Relaxed structures from a DFT study of the aqueous equilibrium [Ni(H2O)6]²⁺ + CHN4⁻ ⇌ [Ni(CHN4)(H2O)5]⁺ + H2O; ligand, in any protonation state: tetrazolate

They can include metastable forms and fragments. Learned potentials proposed many of the starting structures.

A dissolved species (1 C, 11 H, 4 N, 1 Ni and 5 O atoms, charge +1, triplet), relaxed in B3LYP-D4 in a continuum of water:
22
pbc="F F F"
Ni -0.712 -0.05 -0.121
C 3.205 0.068 0.998
N 3.342 0.614 -0.221
N 2.113 0.652 -0.726
N 1.285 0.149 0.157
N 1.929 -0.232 1.257
H 4.028 -0.109 1.688
O -0.787 -0.796 1.848
O -0.426 0.711 -2.063
O -2.776 -0.281 -0.359
O -0.538 -2.008 -0.88
O -1.15 1.879 0.601
H 0.159 -0.852 2.105
H -1.136 -1.698 1.928
H -0.909 1.533 -2.252
H 0.523 0.95 -2.096
H -3.027 -0.919 -1.047
H -3.25 0.538 -0.581
H 0.144 -2.533 -0.429
H -0.286 -2.02 -1.818
H -0.435 2.519 0.45
H -1.296 1.886 1.562

A dissolved species (1 C, 11 H, 4 N, 1 Ni and 5 O atoms, charge +1, triplet), relaxed in B3LYP-D4 in a continuum of water:
22
pbc="F F F"
Ni -0.284 -0.654 0.025
C 0.948 3.22 -0.25
N 2.056 2.638 -0.735
N 1.813 1.332 -0.694
N 0.611 1.15 -0.204
N 0.03 2.31 0.089
H 0.813 4.295 -0.144
O -1.161 -2.532 0.286
O 1.434 -1.519 -0.839
O -1.967 0.405 0.726
O -1.135 -0.62 -1.903
O 0.433 -0.898 1.991
H -1.618 -2.653 1.134
H -1.825 -2.735 -0.394
H 2.056 -0.772 -0.956
H 1.893 -2.153 -0.263
H -1.66 1.338 0.723
H -2.199 0.209 1.648
H -1.724 0.139 -2.046
H -0.467 -0.558 -2.605
H 1.052 -0.206 2.273
H 0.904 -1.735 2.139

A dissolved species (1 C, 11 H, 4 N, 1 Ni and 5 O atoms, charge +1, triplet), relaxed in B3LYP-D4 in a continuum of water:
22
pbc="F F F"
Ni 0.685 -0.102 0.177
C -3.286 0.267 -0.652
N -2.176 0.7 -0.047
N -1.246 -0.169 -0.434
N -1.751 -1.082 -1.227
N -3.047 -0.832 -1.385
H -4.26 0.745 -0.56
O 2.689 -0.05 0.763
O 1.258 1.078 -1.47
O 0.329 -1.301 1.873
O 0.136 1.574 1.332
O 1 -1.878 -0.918
H -0.302 -0.899 2.493
H 0.597 2.394 1.092
H 0.15 -2.045 -1.373
H 1.949 1.732 -1.274
H 2.813 -0.289 1.696
H 3.131 0.809 0.658
H 0.526 1.589 -1.852
H 1.661 -1.79 -1.624
H -0.803 1.715 1.08
H -0.051 -2.167 1.652

A dissolved species (1 C, 11 H, 4 N, 1 Ni and 5 O atoms, charge +1, triplet), relaxed in B3LYP-D4 in a continuum of water:
22
pbc="F F F"
Ni 0.349 0.546 0.088
C -2.009 -2.777 -0.05
N -2.342 -2.264 -1.246
N -1.627 -1.149 -1.359
N -0.902 -1.009 -0.276
N -1.11 -2.01 0.575
H -2.417 -3.699 0.359
O 1.659 2.144 0.397
O 0.754 -0.379 1.938
O -1.174 1.64 1.052
O 1.999 -0.422 -0.794
O -0.303 1.375 -1.736
H 2.564 1.882 0.633
H 1.378 2.758 1.095
H 0.229 -1.208 1.89
H 1.677 -0.66 2.053
H -0.947 1.914 1.956
H -1.409 2.46 0.587
H 1.825 -1.352 -1.014
H 2.28 -0.014 -1.63
H -0.877 0.689 -2.133
H 0.403 1.534 -2.384

A dissolved species with 12 outer waters (1 C, 35 H, 4 N, 1 Ni and 17 O atoms, charge +1, triplet), relaxed in B3LYP-D4 in a continuum of water:
58
pbc="F F F"
Ni 0.093 -0.512 -0.83
C 1.839 3.268 -0.892
N 2.816 2.51 -1.411
N 2.303 1.288 -1.499
N 1.073 1.309 -1.051
N 0.746 2.54 -0.662
H 1.925 4.332 -0.681
O -0.577 -2.507 -0.566
O 1.556 -1.243 -2.226
O -1.383 0.149 0.492
O -1.273 -0.226 -2.394
O 1.416 -1.042 0.732
H -0.835 -2.634 0.386
H -1.408 -2.655 -1.079
H 2.263 -0.568 -2.145
H 1.915 -2.092 -1.872
H -1.634 1.101 0.396
H -1.103 0.041 1.445
H -1.77 0.636 -2.418
H -0.839 -0.333 -3.276
H 2.158 -0.431 0.966
H 1.841 -1.889 0.511
O 1.305 1.72 2.938
H 2.113 1.37 2.492
H 1.616 2.068 3.786
O -2.97 -2.398 -1.925
H -3.396 -2.12 -1.084
H -2.527 -1.579 -2.24
O -0.646 -0.204 3.03
H 0.09 0.454 3.089
H -1.356 0.115 3.633
O 5.142 2.07 0.094
H 5.802 1.539 -0.378
H 4.484 2.329 -0.594
O -3.599 -1.489 0.648
H -4.395 -1.024 0.945
H -2.898 -0.799 0.565
O -2.676 2.07 -2.442
H -2.53 2.432 -1.536
H -3.625 1.881 -2.495
O 1.961 -3.518 -0.807
H 0.98 -3.503 -0.758
H 2.213 -4.417 -1.064
O -1.417 -2.741 2.016
H -2.319 -2.457 1.768
H -1.035 -1.947 2.447
O 0.251 -0.724 -4.598
H 0.863 -1.073 -3.912
H -0.027 -1.497 -5.112
O 3.435 0.559 1.625
H 4.074 1.082 1.074
H 3.98 0.067 2.257
O -2.692 0.632 4.693
H -3.381 1.108 4.202
H -3.155 -0.129 5.079
O -1.849 2.778 0.053
H -0.872 2.867 -0.145
H -2.069 3.437 0.728
